Relaxed structures from a DFT study of these cases:
- the reaction O-H* + MoO2Cl2 → O-MoO2Cl* + HCl on amorphous TiO2 with 4.1 OH per nm²
- the reaction O-H* + MoO2Cl2 → O-MoOCl2(OH)* on amorphous TiO2 with 4.1 OH per nm²
- the reaction MoO2Cl2 → MoO2Cl* + Cl* on amorphous TiO2 with 4.1 OH per nm²
- MoO2Cl2 adsorbed on amorphous TiO2 with 4.1 OH per nm²

They can include metastable forms and reference structures, such as a clean host or a free molecule. Learned potentials proposed many of the starting structures, and made any amorphous part.

A slab (Cl2H6MoO77Ti36), relaxed in r2SCAN+rVV10 with the first 47 atoms held:
122
Lattice="13 0 0 -6.5 11.2583 0 0 0 30" pbc="T T F"
O 7.145 3.862 6
O -3.152 5.491 6.403
O 4.19 3.112 6.476
O 3.922 0.177 6.751
Ti 8.773 4.061 6.781
O -2.293 8.465 6.923
O 9.6 2.466 7.042
Ti 5.65 3.967 7.07
Ti -2.344 6.75 7.476
Ti 3.905 1.723 7.724
O 5.365 5.664 7.66
Ti -2.189 10.043 7.885
O -0.652 6.258 7.987
Ti 9.406 1.253 8.396
O 8.118 4.448 8.43
O 4.618 8.38 8.356
O 4.009 11.092 8.418
O 5.609 2.754 8.466
O 7.615 0.843 8.588
O 2.293 1.978 8.579
O -0.467 9.516 8.633
O -3.709 9.711 8.83
Ti 5.281 6.845 9.042
O 4.681 0.531 9.054
O -3.212 6.684 9.059
O 7.301 7.459 9.077
O 1.489 4.777 9.332
O 6.505 10.214 9.358
Ti 4.756 9.804 9.48
Ti 6.247 1.338 9.596
Ti 8.244 5.801 9.605
Ti 0.102 5.889 9.558
Ti -5.104 9.102 9.731
O 9.808 2.031 9.946
O 3.756 6.204 9.909
Ti 1.299 1.832 10.098
Ti 0.307 9.35 10.187
O 2.165 9.78 10.227
O -0.526 1.768 10.281
O 6.402 5.481 10.282
O 0.693 7.411 10.531
Ti 2.87 4.807 10.566
O -1.097 5.112 10.661
O 4.293 3.589 10.766
O 5.373 8.192 10.752
O -0.17 11.157 10.923
O 1.778 0.325 10.963
O 6.778 2.568 11.083
Ti 10.989 1.432 11.2
O 8.897 5.031 11.151
O 1.808 3.083 11.34
O -1.369 8.977 11.292
O 4.389 10.729 11.273
Ti 5.805 4.258 11.447
O -4.393 8.771 11.427
Ti -2.458 4.95 11.832
Ti 2.671 10.143 11.949
O 10.702 3.061 12.146
O 1.968 5.525 12.099
O 8.778 0.73 12.161
Ti 1.531 7.302 12.265
O 3.135 8.145 12.348
Ti -2.843 8.582 12.321
O 4.687 5.598 12.363
Ti 5.077 7.512 12.364
O 0.948 9.342 12.433
O -2.471 6.767 12.516
Ti 2.167 0.077 12.73
Ti 7.453 1.841 12.692
Ti -0.726 10.381 12.667
O -2.681 10.583 12.767
O 6.797 7.008 12.984
O 11.921 1.2 13.089
Ti 1.868 3.381 13.213
O 6.307 3.886 13.322
O 5.455 9.009 13.448
O 6.283 0.718 13.485
O 2.17 1.635 13.585
O -5.58 10.354 13.625
O -2.253 4.757 13.788
O 0.488 6.901 13.819
Ti -1.456 3.028 13.884
O 0.26 3.693 13.935
Ti 5.435 10.827 13.921
O -3.793 8.207 14.039
Ti 7.304 8.377 14.019
O -1.097 9.107 14.014
O 3.492 10.53 14.039
O 8.364 2.613 14.147
H 0.451 5.967 14.087
O 3.229 4.042 14.217
Ti 4.753 4.969 14.194
Ti -3.01 6.443 14.391
O 4.364 6.714 14.654
O 8.434 5.651 14.911
Ti 7.446 4.168 15.047
H 7.114 0.415 15.059
Ti -0.221 8.168 15.306
O 10.794 2.431 15.377
O 1.334 9.066 15.431
O -1.759 6.855 15.567
O 7.875 0.423 15.668
O 5.837 4.67 15.681
O 6.693 8.143 15.697
Ti 2.761 10.151 15.672
O 5.793 11.129 15.669
Ti 9.07 1.949 15.837
Ti 4.992 7.569 16.156
H 6.31 10.468 16.153
O 3.944 9.008 16.443
O 8.177 3.292 16.542
Cl 0.75 6.268 16.766
O 9.857 0.416 16.857
H 10.827 0.424 16.921
O -0.921 8.674 17.018
H 5.348 5.677 17.636
O 4.976 6.569 17.635
O -1.847 4.921 17.738
Mo -1.565 6.582 17.75
H -0.348 9.119 17.651
Cl -3.708 7.41 17.846
O -0.94 6.943 19.268

A slab (Cl2H6MoO77Ti36), relaxed in r2SCAN+rVV10 with the first 47 atoms held:
122
Lattice="13 0 0 -6.5 11.2583 0 0 0 30" pbc="T T F"
O 7.145 3.862 6
O -3.152 5.491 6.403
O 4.19 3.112 6.476
O 3.922 0.177 6.751
Ti 8.773 4.061 6.781
O -2.293 8.465 6.923
O 9.6 2.466 7.042
Ti 5.65 3.967 7.07
Ti -2.344 6.75 7.476
Ti 3.905 1.723 7.724
O 5.365 5.664 7.66
Ti -2.189 10.043 7.885
O -0.652 6.258 7.987
Ti 9.406 1.253 8.396
O 8.118 4.448 8.43
O 4.618 8.38 8.356
O 4.009 11.092 8.418
O 5.609 2.754 8.466
O 7.615 0.843 8.588
O 2.293 1.978 8.579
O -0.467 9.516 8.633
O -3.709 9.711 8.83
Ti 5.281 6.845 9.042
O 4.681 0.531 9.054
O -3.212 6.684 9.059
O 7.301 7.459 9.077
O 1.489 4.777 9.332
O 6.505 10.214 9.358
Ti 4.756 9.804 9.48
Ti 6.247 1.338 9.596
Ti 8.244 5.801 9.605
Ti 0.102 5.889 9.558
Ti -5.104 9.102 9.731
O 9.808 2.031 9.946
O 3.756 6.204 9.909
Ti 1.299 1.832 10.098
Ti 0.307 9.35 10.187
O 2.165 9.78 10.227
O -0.526 1.768 10.281
O 6.402 5.481 10.282
O 0.693 7.411 10.531
Ti 2.87 4.807 10.566
O -1.097 5.112 10.661
O 4.293 3.589 10.766
O 5.373 8.192 10.752
O -0.17 11.157 10.923
O 1.778 0.325 10.963
O 6.781 2.572 11.115
Ti 10.99 1.425 11.202
O 8.894 5.043 11.158
O 1.807 3.082 11.346
O -1.399 8.982 11.251
O 4.377 10.731 11.264
Ti 5.803 4.254 11.438
O -4.402 8.761 11.44
Ti -2.455 4.953 11.832
Ti 2.669 10.113 11.958
O 10.69 3.053 12.149
O 1.956 5.526 12.09
O 8.784 0.716 12.195
O 4.654 5.592 12.301
Ti 1.507 7.302 12.293
O 3.12 8.158 12.324
Ti -2.825 8.579 12.321
Ti 5.058 7.523 12.361
O 0.917 9.344 12.392
O -2.435 6.768 12.516
Ti -0.748 10.404 12.638
Ti 2.151 0.081 12.737
Ti 7.468 1.817 12.703
O -2.695 10.607 12.73
O 6.791 6.979 12.965
O 11.909 1.187 13.114
Ti 1.849 3.379 13.22
O 6.214 3.926 13.401
O 5.491 9.017 13.407
O 6.254 0.721 13.481
O 2.159 1.644 13.597
O -5.554 10.342 13.654
O -2.209 4.759 13.773
O 0.507 6.877 13.848
Ti -1.475 2.999 13.883
O -1.18 9.103 13.939
O 0.245 3.671 13.956
H 0.307 5.939 14.002
Ti 7.333 8.361 13.961
Ti 5.391 10.806 13.965
O 8.302 2.682 14.136
Ti 4.712 4.993 14.104
O -3.789 8.16 14.053
O 3.52 10.512 14.067
O 3.216 4.043 14.236
Ti -2.904 6.436 14.42
O 4.277 6.79 14.435
H 7.059 0.359 15.028
O 8.543 5.576 15.003
Ti 7.389 4.258 15.094
O 1.411 9.001 15.087
Ti -0.328 8.243 15.296
O 10.7 2.482 15.373
O -1.629 6.853 15.531
O 7.852 0.369 15.594
O 6.706 8.022 15.649
O 5.813 5.161 15.658
Ti 2.668 10.042 15.697
O 5.771 11.083 15.717
Ti 8.982 1.93 15.812
Ti 5.081 7.288 15.973
H 6.211 10.405 16.249
O 4.004 8.739 16.269
O 7.992 3.246 16.532
O 9.848 0.453 16.787
H 10.82 0.485 16.782
O -0.685 9.179 16.78
Cl 1.686 6.594 16.949
H -0.032 9.515 17.408
O 2.003 9.497 17.706
O 4.51 6.704 17.764
H 4.302 5.773 17.908
Mo 2.999 8.172 18.261
Cl 4.804 9.334 19.114
O 2.348 7.661 19.71

A slab (Cl2H6MoO77Ti36), relaxed in r2SCAN+rVV10 with the first 47 atoms held:
122
Lattice="13 0 0 -6.5 11.2583 0 0 0 30" pbc="T T F"
O 7.145 3.862 6
O -3.152 5.491 6.403
O 4.19 3.112 6.476
O 3.922 0.177 6.751
Ti 8.773 4.061 6.781
O -2.293 8.465 6.923
O 9.6 2.466 7.042
Ti 5.65 3.967 7.07
Ti -2.344 6.75 7.476
Ti 3.905 1.723 7.724
O 5.365 5.664 7.66
Ti -2.189 10.043 7.885
O -0.652 6.258 7.987
Ti 9.406 1.253 8.396
O 8.118 4.448 8.43
O 4.618 8.38 8.356
O 4.009 11.092 8.418
O 5.609 2.754 8.466
O 7.615 0.843 8.588
O 2.293 1.978 8.579
O -0.467 9.516 8.633
O -3.709 9.711 8.83
Ti 5.281 6.845 9.042
O 4.681 0.531 9.054
O -3.212 6.684 9.059
O 7.301 7.459 9.077
O 1.489 4.777 9.332
O 6.505 10.214 9.358
Ti 4.756 9.804 9.48
Ti 6.247 1.338 9.596
Ti 8.244 5.801 9.605
Ti 0.102 5.889 9.558
Ti -5.104 9.102 9.731
O 9.808 2.031 9.946
O 3.756 6.204 9.909
Ti 1.299 1.832 10.098
Ti 0.307 9.35 10.187
O 2.165 9.78 10.227
O -0.526 1.768 10.281
O 6.402 5.481 10.282
O 0.693 7.411 10.531
Ti 2.87 4.807 10.566
O -1.097 5.112 10.661
O 4.293 3.589 10.766
O 5.373 8.192 10.752
O -0.17 11.157 10.923
O 1.778 0.325 10.963
O 6.78 2.572 11.116
Ti 10.99 1.426 11.202
O 8.894 5.044 11.158
O 1.807 3.082 11.345
O -1.399 8.983 11.251
O 4.377 10.732 11.264
Ti 5.803 4.254 11.438
O -4.402 8.761 11.44
Ti -2.455 4.954 11.833
Ti 2.669 10.113 11.957
O 10.691 3.054 12.149
O 1.956 5.526 12.09
O 8.783 0.716 12.195
O 4.654 5.592 12.301
Ti 1.507 7.302 12.293
O 3.12 8.158 12.323
Ti -2.826 8.579 12.321
Ti 5.057 7.523 12.361
O 0.918 9.343 12.391
O -2.434 6.768 12.517
Ti -0.748 10.402 12.639
Ti 2.15 0.08 12.737
Ti 7.468 1.817 12.704
O -2.696 10.606 12.731
O 6.79 6.979 12.968
O 11.91 1.188 13.115
Ti 1.849 3.381 13.219
O 6.214 3.927 13.402
O 5.49 9.017 13.407
O 6.255 0.72 13.481
O 2.158 1.644 13.596
O -5.555 10.342 13.654
O -2.211 4.76 13.773
O 0.509 6.878 13.848
Ti -1.476 2.999 13.884
O -1.18 9.099 13.938
O 0.245 3.672 13.956
H 0.309 5.94 14.002
Ti 7.331 8.36 13.963
Ti 5.392 10.807 13.965
O 8.301 2.684 14.137
Ti 4.711 4.993 14.104
O -3.79 8.159 14.053
O 3.52 10.513 14.067
O 3.216 4.042 14.237
Ti -2.903 6.437 14.42
O 4.273 6.791 14.435
H 7.059 0.362 15.029
O 8.542 5.578 15.004
Ti 7.388 4.261 15.095
O 1.407 9.009 15.086
Ti -0.326 8.245 15.3
O 10.7 2.482 15.374
O -1.629 6.854 15.532
O 7.851 0.373 15.597
O 5.812 5.164 15.658
O 6.701 8.021 15.651
Ti 2.669 10.045 15.696
O 5.77 11.081 15.717
Ti 8.981 1.932 15.812
Ti 5.075 7.287 15.973
H 6.208 10.401 16.248
O 3.997 8.739 16.269
O 7.991 3.249 16.533
O 9.847 0.453 16.787
H 10.82 0.484 16.783
O -0.694 9.186 16.778
Cl 1.65 6.606 16.944
H -0.043 9.527 17.406
O 1.998 9.5 17.71
O 4.48 6.691 17.754
H 4.265 5.76 17.886
Mo 2.983 8.167 18.261
Cl 4.8 9.312 19.115
O 2.331 7.657 19.711

A slab (Cl2H6MoO77Ti36), relaxed in r2SCAN+rVV10 with the first 47 atoms held:
122
Lattice="13 0 0 -6.5 11.2583 0 0 0 30" pbc="T T F"
O 7.145 3.862 6
O -3.152 5.491 6.403
O 4.19 3.112 6.476
O 3.922 0.177 6.751
Ti 8.773 4.061 6.781
O -2.293 8.465 6.923
O 9.6 2.466 7.042
Ti 5.65 3.967 7.07
Ti -2.344 6.75 7.476
Ti 3.905 1.723 7.724
O 5.365 5.664 7.66
Ti -2.189 10.043 7.885
O -0.652 6.258 7.987
Ti 9.406 1.253 8.396
O 8.118 4.448 8.43
O 4.618 8.38 8.356
O 4.009 11.092 8.418
O 5.609 2.754 8.466
O 7.615 0.843 8.588
O 2.293 1.978 8.579
O -0.467 9.516 8.633
O -3.709 9.711 8.83
Ti 5.281 6.845 9.042
O 4.681 0.531 9.054
O -3.212 6.684 9.059
O 7.301 7.459 9.077
O 1.489 4.777 9.332
O 6.505 10.214 9.358
Ti 4.756 9.804 9.48
Ti 6.247 1.338 9.596
Ti 8.244 5.801 9.605
Ti 0.102 5.889 9.558
Ti -5.104 9.102 9.731
O 9.808 2.031 9.946
O 3.756 6.204 9.909
Ti 1.299 1.832 10.098
Ti 0.307 9.35 10.187
O 2.165 9.78 10.227
O -0.526 1.768 10.281
O 6.402 5.481 10.282
O 0.693 7.411 10.531
Ti 2.87 4.807 10.566
O -1.097 5.112 10.661
O 4.293 3.589 10.766
O 5.373 8.192 10.752
O -0.17 11.157 10.923
O 1.778 0.325 10.963
O 6.782 2.566 11.074
Ti 10.991 1.429 11.202
O 8.889 5.034 11.153
O 1.809 3.083 11.342
O -1.38 8.988 11.277
O 4.378 10.724 11.282
Ti 5.808 4.258 11.443
O -4.397 8.773 11.429
Ti -2.463 4.955 11.828
Ti 2.662 10.14 11.961
O 10.699 3.066 12.134
O 1.971 5.529 12.094
O 8.764 0.719 12.168
Ti 1.527 7.301 12.269
Ti -2.843 8.584 12.32
O 4.697 5.594 12.363
Ti 5.087 7.509 12.369
O 3.125 8.14 12.357
O 0.926 9.341 12.423
O -2.468 6.774 12.504
Ti -0.743 10.42 12.627
Ti 2.151 0.084 12.735
Ti 7.454 1.854 12.691
O -2.682 10.601 12.76
O 6.809 7.023 12.975
O 11.899 1.198 13.091
Ti 1.873 3.385 13.214
O 6.329 3.886 13.311
O 6.258 0.741 13.468
O 5.443 9.012 13.454
O 2.146 1.642 13.601
O -5.581 10.36 13.62
O -2.24 4.766 13.775
O 0.465 6.816 13.817
Ti -1.444 3.02 13.863
O 0.264 3.733 13.926
H 0.31 5.863 13.952
O -3.786 8.209 14.04
Ti 7.318 8.409 13.998
O -1.131 9.105 13.987
Ti 5.339 10.818 13.953
O 8.389 2.623 14.121
O 3.473 10.54 14.122
O 3.244 4.038 14.211
Ti 4.779 4.948 14.191
Ti -2.988 6.44 14.398
O 4.415 6.697 14.651
H 7.086 0.412 15.041
O 8.463 5.646 14.986
Ti 7.483 4.155 15.056
Ti -0.292 8.101 15.191
O 1.36 8.934 15.283
O 10.81 2.469 15.366
O -1.745 6.902 15.542
O 7.861 0.41 15.629
O 5.854 4.621 15.681
O 6.744 8.177 15.689
O 5.815 11.15 15.676
Ti 9.088 1.904 15.804
Ti 2.655 10.077 15.8
Ti 5.048 7.572 16.136
H 6.372 10.505 16.133
O 3.964 8.969 16.437
O 8.199 3.247 16.534
H 10.9 0.428 16.739
O 9.926 0.452 16.804
O -0.63 8.833 17.004
Cl 0.92 6.42 17.093
H -1.472 8.526 17.364
H 5.423 5.626 17.48
O 5.094 6.53 17.591
O 1.7 9.904 17.797
Mo 0.966 8.457 18.364
Cl 2.665 7.541 19.545
O -0.108 8.794 19.602

A slab (Cl2H6MoO77Ti36), relaxed in r2SCAN+rVV10 with the first 47 atoms held:
122
Lattice="13 0 0 -6.5 11.2583 0 0 0 30" pbc="T T F"
O 7.145 3.862 6
O -3.152 5.491 6.403
O 4.19 3.112 6.476
O 3.922 0.177 6.751
Ti 8.773 4.061 6.781
O -2.293 8.465 6.923
O 9.6 2.466 7.042
Ti 5.65 3.967 7.07
Ti -2.344 6.75 7.476
Ti 3.905 1.723 7.724
O 5.365 5.664 7.66
Ti -2.189 10.043 7.885
O -0.652 6.258 7.987
Ti 9.406 1.253 8.396
O 8.118 4.448 8.43
O 4.618 8.38 8.356
O 4.009 11.092 8.418
O 5.609 2.754 8.466
O 7.615 0.843 8.588
O 2.293 1.978 8.579
O -0.467 9.516 8.633
O -3.709 9.711 8.83
Ti 5.281 6.845 9.042
O 4.681 0.531 9.054
O -3.212 6.684 9.059
O 7.301 7.459 9.077
O 1.489 4.777 9.332
O 6.505 10.214 9.358
Ti 4.756 9.804 9.48
Ti 6.247 1.338 9.596
Ti 8.244 5.801 9.605
Ti 0.102 5.889 9.558
Ti -5.104 9.102 9.731
O 9.808 2.031 9.946
O 3.756 6.204 9.909
Ti 1.299 1.832 10.098
Ti 0.307 9.35 10.187
O 2.165 9.78 10.227
O -0.526 1.768 10.281
O 6.402 5.481 10.282
O 0.693 7.411 10.531
Ti 2.87 4.807 10.566
O -1.097 5.112 10.661
O 4.293 3.589 10.766
O 5.373 8.192 10.752
O -0.17 11.157 10.923
O 1.778 0.325 10.963
O 6.78 2.563 11.077
Ti 10.991 1.424 11.199
O 8.883 5.027 11.151
O 1.81 3.082 11.342
O -1.384 8.991 11.267
O 4.377 10.721 11.281
Ti 5.808 4.258 11.443
O -4.392 8.777 11.431
Ti -2.466 4.945 11.82
Ti 2.662 10.14 11.964
O 10.699 3.056 12.129
O 1.963 5.531 12.095
O 8.76 0.722 12.166
Ti 1.523 7.304 12.288
Ti -2.837 8.581 12.322
O 4.693 5.59 12.359
Ti 5.085 7.507 12.369
O 3.122 8.142 12.359
O 0.922 9.348 12.423
O -2.466 6.769 12.493
Ti -0.743 10.429 12.61
Ti 2.147 0.079 12.735
Ti 7.455 1.856 12.694
O -2.681 10.61 12.759
O 6.808 7.014 12.971
O 11.903 1.189 13.089
Ti 1.873 3.383 13.214
O 6.327 3.882 13.314
O 6.264 0.733 13.477
O 5.448 9.004 13.458
O 2.144 1.637 13.599
O -5.574 10.347 13.627
O -2.24 4.756 13.758
Ti -1.44 3.011 13.858
O 0.265 3.72 13.931
O 0.529 6.871 13.889
O -1.158 9.082 13.947
H 0.304 5.93 13.996
O -3.777 8.196 14.045
Ti 7.323 8.391 14.002
Ti 5.343 10.81 13.952
O 8.388 2.622 14.124
O 3.471 10.538 14.105
O 3.247 4.028 14.213
Ti 4.777 4.947 14.187
Ti -2.969 6.429 14.389
O 4.397 6.694 14.636
H 7.113 0.418 15.03
O 8.482 5.637 14.981
Ti 7.481 4.163 15.061
Ti -0.36 8.169 15.238
O 1.316 8.993 15.32
O 10.811 2.48 15.365
O -1.675 6.839 15.5
O 7.868 0.413 15.643
O 5.86 4.659 15.68
O 6.751 8.132 15.687
O 5.823 11.156 15.672
Ti 9.092 1.914 15.806
Ti 2.673 10.074 15.793
Ti 5.046 7.546 16.13
H 6.354 10.5 16.144
O 4.009 8.978 16.378
O 8.193 3.251 16.536
H -1.594 10.111 16.542
H 10.914 0.441 16.728
O -1.104 9.304 16.74
O 9.939 0.461 16.787
H 5.348 5.654 17.599
O 5.005 6.557 17.624
Cl 0.446 7.215 17.617
O 1.913 9.893 17.892
Cl 5.826 0.361 18.317
Mo 0.285 9.519 18.276
O 0.179 9.162 19.905

A slab (Cl2H6MoO77Ti36), relaxed in r2SCAN+rVV10 with the first 47 atoms held:
122
Lattice="13 0 0 -6.5 11.2583 0 0 0 30" pbc="T T F"
O 7.145 3.862 6
O -3.152 5.491 6.403
O 4.19 3.112 6.476
O 3.922 0.177 6.751
Ti 8.773 4.061 6.781
O -2.293 8.465 6.923
O 9.6 2.466 7.042
Ti 5.65 3.967 7.07
Ti -2.344 6.75 7.476
Ti 3.905 1.723 7.724
O 5.365 5.664 7.66
Ti -2.189 10.043 7.885
O -0.652 6.258 7.987
Ti 9.406 1.253 8.396
O 8.118 4.448 8.43
O 4.618 8.38 8.356
O 4.009 11.092 8.418
O 5.609 2.754 8.466
O 7.615 0.843 8.588
O 2.293 1.978 8.579
O -0.467 9.516 8.633
O -3.709 9.711 8.83
Ti 5.281 6.845 9.042
O 4.681 0.531 9.054
O -3.212 6.684 9.059
O 7.301 7.459 9.077
O 1.489 4.777 9.332
O 6.505 10.214 9.358
Ti 4.756 9.804 9.48
Ti 6.247 1.338 9.596
Ti 8.244 5.801 9.605
Ti 0.102 5.889 9.558
Ti -5.104 9.102 9.731
O 9.808 2.031 9.946
O 3.756 6.204 9.909
Ti 1.299 1.832 10.098
Ti 0.307 9.35 10.187
O 2.165 9.78 10.227
O -0.526 1.768 10.281
O 6.402 5.481 10.282
O 0.693 7.411 10.531
Ti 2.87 4.807 10.566
O -1.097 5.112 10.661
O 4.293 3.589 10.766
O 5.373 8.192 10.752
O -0.17 11.157 10.923
O 1.778 0.325 10.963
O 6.779 2.564 11.078
Ti 10.991 1.429 11.201
O 8.894 5.034 11.153
O -1.398 8.99 11.249
O 1.809 3.081 11.345
O 4.375 10.727 11.278
Ti 5.808 4.257 11.442
O -4.394 8.779 11.433
Ti -2.458 4.952 11.832
Ti 2.659 10.137 11.96
O 10.696 3.06 12.144
O 1.967 5.531 12.092
O 8.756 0.721 12.163
Ti 1.517 7.299 12.284
Ti -2.831 8.581 12.322
O 4.691 5.591 12.356
Ti 5.077 7.509 12.369
O 3.116 8.144 12.357
O 0.911 9.346 12.4
O -2.462 6.769 12.511
Ti -0.749 10.429 12.607
Ti 2.144 0.074 12.733
Ti 7.45 1.849 12.694
O -2.685 10.612 12.75
O 6.798 7.01 12.98
O 11.911 1.193 13.09
Ti 1.874 3.374 13.217
O 6.328 3.888 13.316
O 6.254 0.732 13.473
O 5.44 9.006 13.46
O 2.145 1.63 13.6
O -5.583 10.346 13.629
O -2.22 4.764 13.782
O 0.487 6.824 13.849
Ti -1.447 3.011 13.872
O 0.265 3.706 13.939
O -1.181 9.063 13.914
Ti 5.357 10.816 13.95
H 0.287 5.88 13.973
Ti 7.316 8.388 14.007
O 8.377 2.614 14.131
O -3.79 8.191 14.051
O 3.472 10.554 14.086
O 3.253 4.023 14.209
Ti 4.777 4.951 14.182
Ti -2.959 6.442 14.411
O 4.381 6.698 14.625
O 8.497 5.632 14.992
H 7.065 0.4 15.062
Ti 7.482 4.165 15.06
O 1.352 8.98 15.134
Ti -0.32 8.169 15.187
O 10.795 2.448 15.371
O 7.84 0.397 15.649
O -1.699 6.9 15.55
O 5.865 4.679 15.678
O 6.732 8.138 15.694
Ti 2.643 10.068 15.727
O 5.805 11.144 15.68
Ti 9.072 1.896 15.811
Ti 5.019 7.557 16.118
H 6.328 10.474 16.143
O 3.968 8.976 16.374
O 8.183 3.24 16.539
O 9.882 0.417 16.811
H 10.856 0.394 16.772
O -0.754 9.172 16.835
O 0.733 7.104 17.033
H -1.66 9.103 17.156
H 5.305 5.661 17.566
O 4.951 6.559 17.612
O 1.663 9.628 17.74
Mo 0.686 8.319 18.234
Cl -1.136 8.617 19.618
Cl 1.909 7.403 19.889

A slab (ClH5MoO77Ti36), relaxed in r2SCAN+rVV10 with the first 47 atoms held:
120
Lattice="13 0 0 -6.5 11.2583 0 0 0 30" pbc="T T F"
O 7.145 3.862 6
O -3.152 5.491 6.403
O 4.19 3.112 6.476
O 3.922 0.177 6.751
Ti 8.773 4.061 6.781
O -2.293 8.465 6.923
O 9.6 2.466 7.042
Ti 5.65 3.967 7.07
Ti -2.344 6.75 7.476
Ti 3.905 1.723 7.724
O 5.365 5.664 7.66
Ti -2.189 10.043 7.885
O -0.652 6.258 7.987
Ti 9.406 1.253 8.396
O 8.118 4.448 8.43
O 4.618 8.38 8.356
O 4.009 11.092 8.418
O 5.609 2.754 8.466
O 7.615 0.843 8.588
O 2.293 1.978 8.579
O -0.467 9.516 8.633
O -3.709 9.711 8.83
Ti 5.281 6.845 9.042
O 4.681 0.531 9.054
O -3.212 6.684 9.059
O 7.301 7.459 9.077
O 1.489 4.777 9.332
O 6.505 10.214 9.358
Ti 4.756 9.804 9.48
Ti 6.247 1.338 9.596
Ti 8.244 5.801 9.605
Ti 0.102 5.889 9.558
Ti -5.104 9.102 9.731
O 9.808 2.031 9.946
O 3.756 6.204 9.909
Ti 1.299 1.832 10.098
Ti 0.307 9.35 10.187
O 2.165 9.78 10.227
O -0.526 1.768 10.281
O 6.402 5.481 10.282
O 0.693 7.411 10.531
Ti 2.87 4.807 10.566
O -1.097 5.112 10.661
O 4.293 3.589 10.766
O 5.373 8.192 10.752
O -0.17 11.157 10.923
O 1.778 0.325 10.963
O 6.783 2.575 11.084
Ti 10.991 1.427 11.196
O 8.907 5.042 11.156
O 1.797 3.084 11.331
O -1.365 8.974 11.31
O 4.39 10.731 11.263
Ti 5.801 4.262 11.448
O -4.412 8.754 11.431
Ti -2.448 4.95 11.834
Ti 2.674 10.121 11.95
O 10.702 3.067 12.149
O 1.989 5.478 12.106
O 8.792 0.725 12.169
Ti 1.528 7.271 12.301
Ti -2.858 8.598 12.306
O 4.692 5.616 12.365
Ti 5.072 7.529 12.368
O 3.14 8.153 12.372
O 0.949 9.376 12.425
O -2.465 6.775 12.522
Ti 2.182 0.119 12.735
Ti 7.472 1.836 12.678
Ti -0.721 10.395 12.671
O -2.683 10.572 12.767
O 6.801 7.022 13
O 11.923 1.197 13.077
Ti 1.87 3.453 13.204
O 6.303 3.916 13.33
O 5.482 9.035 13.442
O 6.281 0.737 13.477
O 2.248 1.691 13.541
O -5.555 10.391 13.649
O -2.228 4.774 13.805
O 0.606 6.957 13.821
Ti -1.455 3.018 13.881
Ti 5.451 10.845 13.934
O 0.269 3.597 13.97
O -3.77 8.211 14.043
Ti 7.316 8.401 14.01
O 8.36 2.634 14.134
O -1.066 9.174 14.087
O 3.513 10.534 14.054
O 3.233 4.083 14.248
Ti 4.757 4.996 14.193
Ti -2.994 6.45 14.372
O 4.38 6.75 14.657
O 8.471 5.678 14.915
H 7.122 0.415 15.027
Ti 7.45 4.192 15.032
Ti -0.066 8.047 15.087
O 10.781 2.391 15.355
O 1.376 9.064 15.48
O 7.881 0.429 15.639
O -1.736 6.926 15.608
O 5.859 4.713 15.684
O 6.728 8.164 15.698
Ti 2.781 10.167 15.685
O 5.796 11.155 15.687
Ti 9.057 1.957 15.824
Ti 5.022 7.596 16.152
H 6.317 10.493 16.165
O 8.168 3.313 16.525
O 3.975 9.025 16.469
O 9.844 0.435 16.876
H 10.815 0.453 16.926
O -0.006 7.493 17.037
O -1.814 4.671 17.205
H 5.346 5.687 17.58
Mo -1.637 6.309 17.567
O 4.964 6.574 17.625
H 0.699 7.691 17.662
O -3.15 6.916 17.986
Cl -0.543 6.251 19.585
